Relaxed point defects in Na3AgLa4Te8 (R3m)

Each is one defect in a periodic cell, named by the atoms that it adds and removes. Nearby atoms may have rearranged, and its site needn't be the most stable one. Unless it was free, the lattice is the bulk crystal's, which may come from another functional.

Te in place of one Na atom (Ag4La16Na11Te33, charge -2, atomic moments summing to 0.6 μB), relaxed in r2SCAN+rVV10:
64
Lattice="0 10.6627 7.338 9.2341 -5.3313 7.338 9.2341 5.3313 -7.338" pbc="T T T"
La 9.246 5.35 -3.802
Te 6.994 4.013 -1.852
Te 9.133 7.982 -1.933
Te 11.454 3.985 -1.843
Ag 9.166 10.704 -1.475
Ag 4.67 2.641 -1.238
Ag 13.822 2.641 -1.125
Na 6.946 6.669 0.039
Na 11.43 6.687 -0.026
Na 9.231 2.642 0.104
Te 13.439 4.941 1.706
Te 16.155 1.286 1.75
Te 6.964 9.34 1.837
Te 11.469 9.375 1.758
Te 9.248 13.295 1.834
Te 2.401 1.287 1.881
Te 6.919 1.342 1.92
Te 11.507 1.308 1.935
Te 4.703 5.281 1.879
Te 9.215 5.312 1.928
La 16.153 4.167 3.244
La 13.924 7.956 3.261
La 4.608 7.983 3.536
La 13.872 0.038 3.634
La 6.955 11.983 3.64
La 9.207 0.017 3.729
La 9.254 8.009 3.654
La 11.545 11.976 3.651
La 4.639 0.013 3.762
La 2.414 3.94 3.799
La 6.927 3.979 3.76
La 11.493 3.955 3.863
Te 14.013 2.702 5.403
Te 16.064 6.723 5.389
Te 2.274 6.762 5.406
Te 11.567 -1.346 5.504
Te 6.893 6.751 5.495
Te 11.608 6.753 5.482
Te 4.641 10.603 5.485
Te 13.806 10.562 5.481
Te 9.227 10.671 5.499
Te 6.949 -1.266 5.649
Te 4.686 2.628 5.571
Te 9.19 2.616 5.642
Ag 9.242 5.371 6.214
Na 9.334 -2.84 7.321
Na 11.743 1.339 7.317
Na 13.928 5.321 7.295
Na 4.541 5.42 7.313
Na 16.206 9.279 7.296
Na 2.324 9.314 7.378
Na 6.948 9.356 7.444
Na 11.505 9.352 7.403
Te 6.689 1.496 8.566
Te 7.068 4.562 9.041
Te 9.668 -0.25 9.097
Te 11.584 4.033 9.086
Te 13.872 7.988 9.2
Te 4.635 8.027 9.27
Te 9.238 8.043 9.274
La 9.092 2.592 10.585
La 11.524 6.631 10.972
La 6.943 6.731 11.21
Te 9.288 5.176 12.745

Te in place of one Ag atom (Ag3La16Na12Te33, charge +3), relaxed in r2SCAN+rVV10:
64
Lattice="0 10.6627 7.338 9.2341 -5.3313 7.338 9.2341 5.3313 -7.338" pbc="T T T"
La 9.228 5.332 -3.793
Te 6.947 4.012 -1.85
Te 11.512 4.015 -1.85
Te 9.233 7.97 -1.853
Ag 4.606 2.671 -1.189
Ag 13.845 2.668 -1.19
Ag 9.226 10.669 -1.191
Na 9.234 2.612 -0.036
Na 6.877 6.692 -0.039
Na 11.587 6.69 -0.034
Te 6.958 1.272 1.823
Te 11.508 1.279 1.831
Te 2.343 1.35 1.816
Te 16.122 1.354 1.821
Te 9.233 5.331 1.781
Te 4.583 5.393 1.821
Te 13.879 5.387 1.828
Te 6.858 9.328 1.823
Te 11.607 9.33 1.823
Te 9.236 13.29 1.815
La 6.86 3.963 3.458
La 11.592 3.971 3.475
La 9.232 8.066 3.461
La 4.596 0.017 3.633
La 13.866 0.019 3.638
La 9.229 0.051 3.627
La 2.31 3.975 3.631
La 16.149 3.976 3.636
La 4.634 7.984 3.616
La 13.82 7.983 3.612
La 6.948 12.007 3.631
La 11.515 12.007 3.63
Te 4.66 2.694 5.433
Te 13.794 2.698 5.44
Te 9.231 10.608 5.432
Te 6.978 -1.304 5.496
Te 11.477 -1.293 5.501
Te 9.219 2.809 5.505
Te 7.051 6.587 5.506
Te 11.404 6.599 5.512
Te 2.364 6.693 5.499
Te 16.091 6.698 5.503
Te 4.62 10.6 5.498
Te 13.85 10.601 5.494
Na 6.909 1.313 7.316
Na 11.543 1.315 7.319
Na 4.592 5.329 7.315
Na 13.866 5.333 7.329
Te 9.229 5.352 7.307
Na 6.911 9.352 7.314
Na 11.557 9.357 7.315
Na 9.231 -2.677 7.418
Na 2.286 9.342 7.405
Na 16.172 9.341 7.414
Te 7.069 4.071 9.075
Te 11.393 4.084 9.081
Te 9.244 7.837 9.067
Te 9.229 0.057 9.209
Te 4.662 7.971 9.197
Te 13.802 7.974 9.207
La 9.229 2.634 11.119
La 6.896 6.681 11.101
La 11.569 6.684 11.118
Te 9.224 5.339 12.833

Te in place of one Ag atom (Ag3La16Na12Te33, charge +1), loosely relaxed in r2SCAN+rVV10:
64
Lattice="0 10.6627 7.338 9.2341 -5.3313 7.338 9.2341 5.3313 -7.338" pbc="T T T"
La 9.23 5.334 -3.781
Te 6.952 4.014 -1.844
Te 11.504 4.022 -1.846
Te 9.234 7.966 -1.845
Ag 4.602 2.65 -1.242
Ag 13.855 2.665 -1.24
Ag 9.242 10.681 -1.234
Na 9.236 2.626 -0.018
Na 6.884 6.689 -0.018
Na 11.581 6.686 -0.017
Te 2.343 1.346 1.841
Te 6.903 1.366 1.834
Te 16.126 1.354 1.85
Te 4.647 5.294 1.844
Te 9.227 5.337 1.795
Te 6.973 9.323 1.845
Te 11.502 9.332 1.838
Te 9.242 13.294 1.841
Te 11.556 1.414 1.878
Te 13.79 5.28 1.877
La 9.237 -0.068 3.487
La 4.556 8.031 3.477
La 13.911 8.024 3.492
La 6.924 3.98 3.59
La 9.248 8.005 3.596
La 4.616 0.02 3.662
La 13.844 0.038 3.667
La 2.323 3.985 3.652
La 11.489 4.031 3.669
La 16.123 3.985 3.67
La 6.947 11.99 3.652
La 11.525 11.987 3.663
Te 6.971 -1.305 5.498
Te 11.486 -1.317 5.489
Te 4.649 2.692 5.48
Te 13.788 2.7 5.501
Te 2.368 6.701 5.479
Te 16.119 6.701 5.494
Te 4.614 10.591 5.476
Te 9.227 10.622 5.481
Te 13.85 10.611 5.499
Te 9.149 2.414 5.6
Te 6.791 6.738 5.57
Te 11.719 6.863 5.602
Te 9.256 5.318 6.045
Na 9.229 -2.692 7.388
Na 6.808 1.263 7.438
Na 11.6 1.269 7.417
Na 4.538 5.293 7.412
Na 13.932 5.308 7.412
Na 2.287 9.343 7.386
Na 16.183 9.348 7.39
Na 6.918 9.416 7.411
Na 11.545 9.466 7.436
Te 11.515 4.014 9.135
Te 9.221 -0.009 9.227
Te 6.963 4.03 9.156
Te 9.226 7.947 9.151
Te 4.616 7.998 9.217
Te 13.852 8.011 9.226
La 9.232 2.681 10.999
La 6.938 6.658 11.009
La 11.527 6.656 10.997
Te 9.236 5.329 12.827

Te in place of one Ag atom (Ag3La16Na12Te33, charge +2, atomic moments summing to 0.6 μB), loosely relaxed in r2SCAN+rVV10:
64
Lattice="0 10.6627 7.338 9.2341 -5.3313 7.338 9.2341 5.3313 -7.338" pbc="T T T"
La 9.227 5.333 -3.792
Te 6.943 4.008 -1.855
Te 11.509 4.022 -1.859
Te 9.238 7.961 -1.857
Ag 4.598 2.667 -1.201
Ag 13.852 2.686 -1.192
Ag 9.242 10.663 -1.189
Na 9.239 2.619 -0.032
Na 6.888 6.688 -0.032
Na 11.594 6.69 -0.03
Te 6.953 1.289 1.821
Te 11.513 1.293 1.833
Te 16.123 1.35 1.825
Te 2.344 1.352 1.82
Te 9.237 5.331 1.779
Te 13.891 5.326 1.788
Te 4.594 5.379 1.824
Te 6.867 9.325 1.825
Te 11.565 9.37 1.776
Te 9.228 13.298 1.814
La 6.887 3.976 3.49
La 11.603 4.002 3.506
La 9.266 8.062 3.481
La 4.605 0.016 3.637
La 9.23 0.045 3.61
La 13.857 0.023 3.633
La 2.314 3.981 3.641
La 16.148 3.981 3.64
La 4.641 7.984 3.609
La 13.839 7.993 3.555
La 6.945 11.997 3.625
La 11.522 12.002 3.626
Te 4.665 2.694 5.432
Te 11.568 6.694 5.352
Te 9.23 10.626 5.437
Te 6.985 -1.303 5.484
Te 11.474 -1.292 5.5
Te 13.807 2.683 5.451
Te 9.227 2.806 5.518
Te 7.058 6.597 5.512
Te 2.366 6.699 5.488
Te 16.092 6.662 5.532
Te 4.614 10.601 5.493
Te 13.821 10.623 5.516
Na 6.912 1.337 7.348
Na 11.545 1.326 7.339
Na 4.622 5.317 7.346
Te 9.233 5.344 7.286
Na 13.825 5.342 7.308
Na 11.552 9.332 7.296
Na 6.921 9.35 7.319
Na 9.224 -2.676 7.417
Na 2.286 9.34 7.402
Na 16.145 9.343 7.396
Te 11.381 4.078 9.093
Te 9.235 7.838 9.076
Te 9.238 0.042 9.211
Te 4.658 7.984 9.195
Te 13.801 7.975 9.211
Te 6.908 3.98 9.251
La 9.174 2.636 11.114
La 6.873 6.633 11.092
La 11.555 6.678 11.103
Te 9.227 5.342 12.845

Te in place of one La atom (Ag4La15Na12Te33, charge -1), relaxed in r2SCAN+rVV10:
64
Lattice="0 10.6627 7.338 9.2341 -5.3313 7.338 9.2341 5.3313 -7.338" pbc="T T T"
Te 9.349 5.264 -4.052
Te 7.019 4.065 -1.945
Te 9.217 7.886 -1.944
Te 11.809 3.846 -1.529
Ag 4.673 2.72 -1.331
Ag 9.212 10.591 -1.34
Ag 14.062 2.549 -0.72
Na 9.213 2.692 -0.009
Na 6.911 6.668 -0.019
Na 11.486 6.669 0
Te 15.614 1.65 1.461
Te 11.498 1.34 1.846
Te 4.589 5.279 1.837
Te 13.82 5.372 1.842
Te 6.956 9.378 1.836
Te 2.253 1.227 1.895
Te 6.821 1.332 1.865
Te 9.199 5.347 1.873
Te 11.491 9.423 1.866
Te 9.299 13.432 1.894
La 9.22 -0.003 3.53
La 4.622 7.994 3.542
La 13.846 8.013 3.53
La 13.877 0.058 3.585
La 11.558 3.99 3.612
La 16.119 3.952 3.581
La 9.239 8.037 3.65
La 2.297 3.974 3.698
La 6.892 3.971 3.654
La 6.94 12.016 3.695
La 4.615 -0.078 3.856
La 11.611 12.041 3.853
Te 7.073 -1.329 5.455
Te 11.502 -1.322 5.486
Te 9.231 2.626 5.479
Te 4.606 2.684 5.524
Te 13.834 2.676 5.482
Te 2.342 6.678 5.497
Te 6.866 6.698 5.487
Te 11.573 6.686 5.479
Te 16.128 6.699 5.484
Te 13.923 10.538 5.451
Te 4.624 10.627 5.495
Te 9.214 10.657 5.519
Ag 9.218 5.34 6.077
Na 11.553 1.332 7.339
Na 13.857 5.324 7.338
Na 2.351 9.306 7.349
Na 6.933 1.314 7.36
Na 4.613 5.33 7.416
Na 6.933 9.337 7.411
Na 11.564 9.337 7.357
Na 16.218 9.458 7.434
Na 9.156 -2.763 7.452
Te 9.26 -0.012 9.189
Te 6.979 4.011 9.155
Te 11.531 4.008 9.174
Te 9.254 7.949 9.153
Te 13.88 7.986 9.185
Te 4.617 8 9.252
La 9.228 2.673 10.984
La 6.961 6.648 11.009
La 11.538 6.67 10.983
Te 9.27 5.317 12.831

Te in place of one La atom (Ag4La15Na12Te33, charge -3), loosely relaxed in r2SCAN+rVV10:
64
Lattice="0 10.6627 7.338 9.2341 -5.3313 7.338 9.2341 5.3313 -7.338" pbc="T T T"
Te 7.915 4.737 -3.427
Te 11.735 3.903 -1.743
Te 9.27 8.232 -1.706
Te 6.475 3.673 -1.292
Ag 14.032 2.619 -0.766
Ag 9.308 10.862 -0.734
Ag 3.304 1.884 -0.345
Na 11.543 6.644 -0.067
Na 9.335 2.692 -0.011
Na 7.017 6.7 -0.02
Te 15.701 1.697 1.36
Te 9.362 12.77 1.388
Te 13.879 5.342 1.836
Te 11.587 9.318 1.83
Te 6.921 1.353 1.866
Te 11.619 1.352 1.869
Te 4.632 5.334 1.879
Te 9.276 5.349 1.87
Te 6.988 9.415 1.871
Te 2.127 1.27 2.038
La 9.297 0.009 3.538
La 13.916 8.018 3.519
La 4.662 8.06 3.527
La 14.082 0.008 3.633
La 16.247 3.921 3.622
La 6.926 4.006 3.636
La 11.639 3.993 3.629
La 9.279 8.086 3.621
La 11.558 12.075 3.611
La 7.083 12.254 3.602
La 4.572 0.01 3.691
La 2.297 3.998 3.72
Te 7.037 -1.267 5.38
Te 11.56 -1.307 5.431
Te 16.159 6.713 5.355
Te 2.425 6.782 5.392
Te 13.909 10.612 5.359
Te 4.679 10.7 5.403
Te 9.278 2.649 5.471
Te 4.664 2.695 5.5
Te 13.914 2.669 5.485
Te 6.928 6.726 5.465
Te 11.623 6.712 5.47
Te 9.272 10.725 5.462
Ag 9.274 5.363 6.06
Na 6.941 1.321 7.346
Na 11.623 1.324 7.332
Na 4.619 5.35 7.339
Na 13.968 5.349 7.307
Na 6.966 9.419 7.318
Na 11.607 9.427 7.306
Na 9.202 -2.718 7.413
Na 2.252 9.359 7.411
Na 16.336 9.414 7.453
Te 7.02 4.05 9.111
Te 11.566 4.039 9.107
Te 4.674 8.045 9.138
Te 9.278 8.001 9.108
Te 13.888 8.024 9.1
Te 9.294 0.022 9.154
La 11.597 6.703 10.915
La 9.277 2.697 10.961
La 6.966 6.696 10.961
Te 9.29 5.375 12.76

Te in place of one La atom (Ag4La15Na12Te33, charge -2, atomic moments summing to 0.6 μB), loosely relaxed in r2SCAN+rVV10:
64
Lattice="0 10.6627 7.338 9.2341 -5.3313 7.338 9.2341 5.3313 -7.338" pbc="T T T"
Te 7.993 4.656 -3.656
Te 11.738 3.92 -1.736
Te 9.265 8.206 -1.733
Te 6.617 3.779 -1.386
Ag 14.015 2.64 -0.688
Ag 9.295 10.817 -0.68
Ag 3.31 1.907 -0.332
Na 11.54 6.649 -0.06
Na 9.358 2.706 0.013
Na 7.019 6.738 0.011
Te 15.769 1.665 1.394
Te 9.328 12.832 1.408
Te 13.889 5.336 1.833
Te 11.562 9.36 1.83
Te 11.625 1.34 1.865
Te 6.937 1.362 1.86
Te 4.644 5.336 1.867
Te 9.284 5.357 1.883
Te 6.979 9.4 1.862
Te 2.126 1.256 2.027
La 13.902 8.029 3.521
La 9.29 0.011 3.558
La 14.062 -0.007 3.58
La 6.931 4.005 3.644
La 11.639 3.992 3.638
La 16.247 3.962 3.639
La 4.652 8.048 3.559
La 9.277 8.08 3.643
La 11.563 12.083 3.649
La 7.028 12.179 3.571
La 4.583 0.025 3.682
La 2.311 3.98 3.696
Te 7.026 -1.28 5.414
Te 11.602 -1.301 5.421
Te 2.395 6.749 5.428
Te 16.155 6.719 5.394
Te 13.897 10.63 5.396
Te 4.679 10.713 5.415
Te 9.285 2.65 5.479
Te 13.927 2.638 5.456
Te 4.663 2.699 5.499
Te 6.925 6.725 5.48
Te 11.624 6.712 5.471
Te 9.248 10.743 5.452
Ag 9.274 5.365 6.07
Na 6.946 1.333 7.344
Na 11.631 1.324 7.332
Na 13.934 5.301 7.303
Na 6.958 9.419 7.328
Na 11.554 9.418 7.305
Na 9.244 -2.694 7.384
Na 4.626 5.357 7.35
Na 2.285 9.373 7.384
Na 16.251 9.387 7.364
Te 11.569 4.024 9.125
Te 7.009 4.05 9.125
Te 9.265 8.007 9.121
Te 13.867 8.006 9.083
Te 9.296 0.024 9.157
Te 4.661 8.045 9.154
La 11.578 6.693 10.916
La 9.272 2.701 10.964
La 6.966 6.695 10.968
Te 9.283 5.37 12.771

Na in place of one Te atom (Ag4La16Na13Te31, charge +1), loosely relaxed in r2SCAN+rVV10:
64
Lattice="0 10.6627 7.338 9.2341 -5.3313 7.338 9.2341 5.3313 -7.338" pbc="T T T"
La 9.244 5.35 -3.76
Te 6.956 4.025 -1.855
Te 9.212 8.012 -1.917
Te 11.502 4.015 -1.842
Ag 4.608 2.671 -1.197
Ag 13.856 2.655 -1.218
Na 9.218 2.655 0.037
Na 6.938 6.683 -0.01
Na 11.528 6.687 -0.023
Na 9.328 10.61 0.02
Te 2.331 1.317 1.816
Te 11.574 1.348 1.824
Te 16.133 1.327 1.808
Te 6.893 1.352 1.823
Te 4.642 5.324 1.815
Te 13.866 5.354 1.843
Te 6.946 9.365 1.807
Te 9.217 13.297 1.81
Te 9.241 5.352 1.859
Te 11.545 9.329 1.852
La 9.223 0.004 3.537
La 4.622 0.019 3.641
La 13.841 0.015 3.649
La 16.145 3.938 3.552
La 2.336 3.983 3.595
La 6.91 3.987 3.638
La 11.565 3.99 3.631
La 4.613 7.98 3.576
La 13.834 8.01 3.563
La 9.214 8.004 3.68
La 6.928 11.994 3.68
La 11.53 12.007 3.681
Te 2.286 6.676 5.419
Te 6.966 -1.327 5.479
Te 11.498 -1.308 5.483
Te 9.248 2.628 5.477
Te 4.604 2.674 5.468
Te 13.886 2.702 5.458
Ag 16.18 6.648 5.537
Te 6.89 6.689 5.495
Te 11.599 6.696 5.482
Te 4.609 10.623 5.481
Te 13.852 10.598 5.482
Te 9.23 10.665 5.484
Ag 9.245 5.332 6.116
Na 9.254 -2.72 7.332
Na 6.902 1.348 7.32
Na 11.598 1.343 7.33
Na 4.591 5.335 7.316
Na 2.301 9.312 7.329
Na 13.806 5.29 7.367
Na 6.925 9.349 7.374
Na 11.519 9.344 7.376
Na 16.174 9.391 7.368
Te 11.533 4.026 9.147
Te 9.222 0.008 9.166
Te 6.917 3.976 9.181
Te 4.602 7.983 9.197
Te 9.237 7.962 9.16
Te 13.875 7.985 9.169
La 9.276 2.707 10.892
La 6.942 6.649 10.968
La 11.525 6.669 10.985
Te 9.221 5.282 12.795

Na in place of one Te atom (Ag4La16Na13Te31, charge +3), loosely relaxed in r2SCAN+rVV10:
64
Lattice="0 10.6627 7.338 9.2341 -5.3313 7.338 9.2341 5.3313 -7.338" pbc="T T T"
La 9.19 5.37 -3.742
Te 9.156 8.149 -1.968
Te 6.889 4.085 -1.839
Te 11.445 4.07 -1.828
Ag 4.552 2.702 -1.18
Ag 13.784 2.683 -1.205
Ag 11.488 9.359 -0.911
Na 9.157 2.696 0.046
Na 6.919 6.755 -0.025
Na 11.469 6.49 0.056
Na 9.026 10.783 0.108
Te 2.241 1.277 1.734
Te 4.631 5.421 1.733
Te 16.076 1.289 1.755
Te 6.82 1.393 1.823
Te 11.518 1.392 1.832
Te 6.86 9.403 1.837
Te 11.363 9.435 1.82
Te 9.14 13.35 1.835
Te 9.175 5.417 1.871
Te 13.821 5.432 1.869
La 2.263 4.025 3.252
La 16.087 3.853 3.363
La 9.159 0.043 3.536
La 13.614 8.137 3.486
La 4.542 0.035 3.602
La 6.86 4.043 3.598
La 11.492 4.026 3.636
La 4.561 8.016 3.597
La 13.754 0.035 3.662
La 9.101 8.04 3.732
La 6.844 12.044 3.726
La 11.44 12.09 3.734
Te 4.49 2.74 5.413
Te 13.895 2.795 5.413
Te 2.138 6.655 5.373
Te 6.876 -1.282 5.473
Te 11.434 -1.271 5.501
Te 9.164 2.682 5.47
Te 6.815 6.712 5.508
Te 11.537 6.746 5.488
Te 13.777 10.626 5.487
Te 4.523 10.65 5.496
Te 9.159 10.705 5.507
Ag 9.185 5.38 6.125
Na 11.566 1.425 7.248
Na 9.17 -2.732 7.25
Na 6.797 1.409 7.263
Na 2.228 9.29 7.313
Na 13.726 5.333 7.407
Na 4.733 5.483 7.396
Na 6.86 9.381 7.383
Na 11.444 9.385 7.391
Na 16.094 9.435 7.407
Te 9.09 0.088 9.066
Te 11.539 4.095 9.093
Te 6.83 3.977 9.208
Te 4.516 8.007 9.211
Te 9.171 7.991 9.171
Te 13.808 8.022 9.171
La 9.327 2.805 10.709
La 6.879 6.693 10.975
La 11.465 6.732 11
Te 9.145 5.23 12.754

Na in place of one Te atom (Ag4La16Na13Te31, charge -1), loosely relaxed in r2SCAN+rVV10:
64
Lattice="0 10.6627 7.338 9.2341 -5.3313 7.338 9.2341 5.3313 -7.338" pbc="T T T"
La 9.242 5.288 -3.732
Ag 4.566 2.695 -2.071
Te 11.521 4.004 -1.784
Te 9.252 7.923 -1.812
Te 7.042 4.047 -1.74
Ag 9.268 10.645 -1.331
Ag 13.888 2.657 -1.246
Na 9.259 2.635 0.096
Na 6.95 6.688 0.078
Na 11.541 6.658 0.087
Na 5.454 2.197 0.732
Te 11.557 1.355 1.832
Te 2.428 1.314 1.897
Te 16.186 1.317 1.851
Te 4.693 5.239 1.899
Te 9.231 5.287 1.936
Te 13.872 5.292 1.869
Te 6.985 9.331 1.862
Te 11.535 9.334 1.888
Te 9.26 13.278 1.862
La 9.234 0.002 3.539
La 13.839 -0.057 3.617
La 4.658 8.015 3.601
La 13.872 7.986 3.595
La 6.878 12.021 3.637
La 2.351 3.974 3.706
La 11.593 3.956 3.694
La 16.163 3.951 3.671
La 9.239 8.017 3.706
La 11.523 11.984 3.707
La 4.649 -0.009 3.798
La 6.95 3.979 3.802
Te 7.019 -1.331 5.544
Te 11.369 -1.234 5.484
Te 9.278 2.585 5.547
Te 13.888 2.616 5.508
Te 2.383 6.686 5.524
Te 11.6 6.661 5.512
Te 16.146 6.671 5.494
Te 13.883 10.615 5.508
Te 9.199 10.681 5.533
Te 4.619 2.664 5.583
Te 6.906 6.682 5.554
Te 4.631 10.537 5.601
Ag 9.257 5.307 6.087
Na 9.297 -2.721 7.413
Na 6.939 1.325 7.424
Na 11.623 1.304 7.413
Na 13.905 5.246 7.361
Na 4.62 5.334 7.425
Na 2.298 9.296 7.413
Na 6.962 9.324 7.433
Na 11.525 9.343 7.353
Na 16.26 9.326 7.359
Te 13.874 7.984 9.023
Te 9.275 -0.023 9.226
Te 6.971 4.001 9.206
Te 11.568 3.982 9.185
Te 9.225 7.975 9.167
Te 4.651 8.02 9.271
La 9.276 2.688 11.009
La 6.988 6.641 11.026
La 11.587 6.7 10.953
Te 9.294 5.326 12.844

Na in place of one La atom (Ag4La15Na13Te32, charge -1, atomic moments summing to 0.6 μB), relaxed in r2SCAN+rVV10:
64
Lattice="0 10.6627 7.338 9.2341 -5.3313 7.338 9.2341 5.3313 -7.338" pbc="T T T"
Na 9.249 5.337 -3.993
Te 6.95 4.007 -1.852
Te 9.241 7.971 -1.853
Te 11.519 4.014 -1.85
Ag 4.617 2.669 -1.153
Ag 13.843 2.671 -1.153
Ag 9.233 10.658 -1.159
Na 9.237 2.671 -0.007
Na 6.938 6.657 -0.007
Na 11.541 6.659 -0.007
Te 2.46 1.42 1.762
Te 16.013 1.421 1.77
Te 9.238 13.168 1.775
Te 6.926 1.346 1.851
Te 11.559 1.338 1.855
Te 4.631 5.319 1.855
Te 9.243 5.327 1.883
Te 13.857 5.317 1.854
Te 6.944 9.327 1.856
Te 11.534 9.325 1.853
La 4.559 0.027 3.647
La 9.235 -0.006 3.568
La 4.615 7.999 3.564
La 13.861 7.999 3.57
La 13.908 0.014 3.671
La 2.306 3.946 3.657
La 16.177 3.944 3.672
La 6.898 3.99 3.652
La 11.571 3.983 3.654
La 9.228 8.025 3.652
La 6.969 12.025 3.659
La 11.493 12.034 3.652
Te 6.964 -1.314 5.48
Te 11.491 -1.316 5.484
Te 9.236 2.62 5.494
Te 4.63 2.665 5.501
Te 13.844 2.67 5.502
Te 2.351 6.688 5.475
Te 6.884 6.687 5.502
Te 11.584 6.684 5.495
Te 16.12 6.701 5.487
Te 4.617 10.616 5.475
Te 13.857 10.62 5.479
Te 9.24 10.651 5.501
Ag 9.232 5.332 6.101
Na 9.233 -2.733 7.442
Na 6.902 1.325 7.373
Na 11.574 1.322 7.373
Na 4.598 5.309 7.371
Na 13.877 5.31 7.373
Na 2.254 9.364 7.435
Na 6.935 9.358 7.37
Na 11.539 9.356 7.372
Na 16.223 9.367 7.447
Te 9.236 0.01 9.2
Te 6.955 4.006 9.179
Te 11.518 4.013 9.172
Te 4.632 7.99 9.2
Te 9.243 7.97 9.177
Te 13.845 7.992 9.199
La 9.239 2.681 11.007
La 6.943 6.654 10.998
La 11.534 6.651 11.006
Te 9.231 5.334 12.829

Ag in place of one Te atom (Ag5La16Na12Te31, charge -1), loosely relaxed in r2SCAN+rVV10:
64
Lattice="0 10.6627 7.338 9.2341 -5.3313 7.338 9.2341 5.3313 -7.338" pbc="T T T"
La 9.229 5.357 -3.795
Te 6.965 4.016 -1.844
Te 11.494 4.027 -1.836
Te 9.289 7.813 -1.789
Ag 9.15 10.711 -1.561
Ag 4.612 2.667 -1.283
Ag 13.842 2.676 -1.293
Na 9.235 2.653 0.044
Na 6.91 6.652 0.046
Na 11.606 6.64 0.064
Te 6.938 9.357 1.821
Te 9.215 13.304 1.82
Te 6.905 1.345 1.853
Te 2.345 1.373 1.858
Te 11.567 1.352 1.866
Te 16.127 1.399 1.875
Te 4.602 5.279 1.857
Te 9.248 5.324 1.893
Te 13.905 5.3 1.914
Te 11.497 9.356 1.853
La 4.592 7.987 3.544
La 9.226 0.004 3.573
La 13.811 8.02 3.56
La 4.608 0.026 3.666
La 13.86 0.038 3.673
La 2.272 4.019 3.741
La 6.899 3.992 3.668
La 11.586 4.006 3.682
La 9.213 8.027 3.659
La 6.945 11.982 3.652
La 11.505 11.998 3.657
La 16.25 4.044 3.756
Te 6.969 -1.311 5.496
Te 11.494 -1.307 5.492
Te 9.238 2.617 5.497
Te 4.632 2.656 5.515
Te 13.876 2.688 5.522
Te 6.877 6.69 5.504
Te 11.572 6.694 5.524
Ag 16.022 6.744 5.489
Te 4.619 10.617 5.494
Te 13.839 10.623 5.521
Te 9.224 10.666 5.508
Te 2.496 6.707 5.55
Ag 9.221 5.334 6.048
Na 9.24 -2.693 7.385
Na 6.908 1.345 7.402
Na 11.57 1.341 7.385
Na 4.67 5.288 7.403
Na 13.796 5.326 7.392
Na 2.31 9.349 7.384
Na 6.934 9.335 7.381
Na 11.517 9.345 7.391
Na 16.136 9.382 7.392
Te 9.26 -0.014 9.149
Te 11.469 3.994 9.211
Te 4.631 7.99 9.231
Te 9.229 7.967 9.201
Te 13.849 7.999 9.215
Te 6.982 3.97 9.254
La 6.94 6.625 11.021
La 11.514 6.638 11.009
La 9.239 2.565 11.095
Te 9.227 5.299 12.858

Ag in place of one La atom (Ag5La15Na12Te32, charge -2), loosely relaxed in r2SCAN+rVV10:
64
Lattice="0 10.6627 7.338 9.2341 -5.3313 7.338 9.2341 5.3313 -7.338" pbc="T T T"
La 9.155 5.303 -3.76
Te 11.461 4.05 -1.785
Te 6.963 4.192 -1.764
Te 9.201 7.98 -1.824
Ag 13.802 2.683 -1.194
Ag 9.184 10.691 -1.187
Na 9.109 2.668 0.025
Na 6.86 6.664 0.072
Na 11.498 6.702 0.073
Te 16.107 1.39 1.824
Te 6.922 9.285 1.77
Te 9.271 13.357 1.767
Te 2.303 1.367 1.908
Te 6.875 1.367 1.928
Te 11.532 1.384 1.866
Te 4.587 5.324 1.908
Te 13.82 5.339 1.87
Te 9.203 5.358 1.924
Te 11.475 9.371 1.879
Ag 8.015 11.37 3.199
La 9.239 0.002 3.617
La 13.794 8.031 3.6
La 4.602 8.085 3.579
La 4.579 0.038 3.693
La 13.865 -0.006 3.689
La 2.288 4.013 3.689
La 6.879 4.019 3.694
La 11.52 4.006 3.69
La 16.116 3.991 3.681
La 9.153 8.085 3.704
La 11.427 12.028 3.701
Ag 5.665 12.727 4.444
Te 6.928 -1.299 5.541
Te 11.508 -1.309 5.482
Te 9.207 2.65 5.543
Te 4.584 2.688 5.544
Te 13.818 2.713 5.507
Te 2.308 6.7 5.517
Te 11.549 6.704 5.52
Te 16.076 6.712 5.502
Te 13.824 10.641 5.513
Te 6.841 6.712 5.556
Te 4.472 10.539 5.577
Te 9.248 10.658 5.587
Ag 9.196 5.369 6.146
Na 9.273 -2.67 7.367
Na 11.572 1.31 7.369
Na 6.887 1.356 7.4
Na 4.562 5.351 7.414
Na 13.85 5.354 7.443
Na 16.142 9.321 7.441
Na 2.278 9.388 7.41
Na 6.868 9.438 7.367
Na 11.534 9.353 7.447
Te 9.205 0.02 9.231
Te 6.909 4.025 9.209
Te 11.468 4.021 9.165
Te 9.191 7.989 9.204
Te 13.832 8.012 9.245
Te 4.582 8.016 9.261
La 9.221 2.712 11.025
La 6.913 6.683 11.025
La 11.556 6.661 11.029
Te 9.18 5.342 12.847
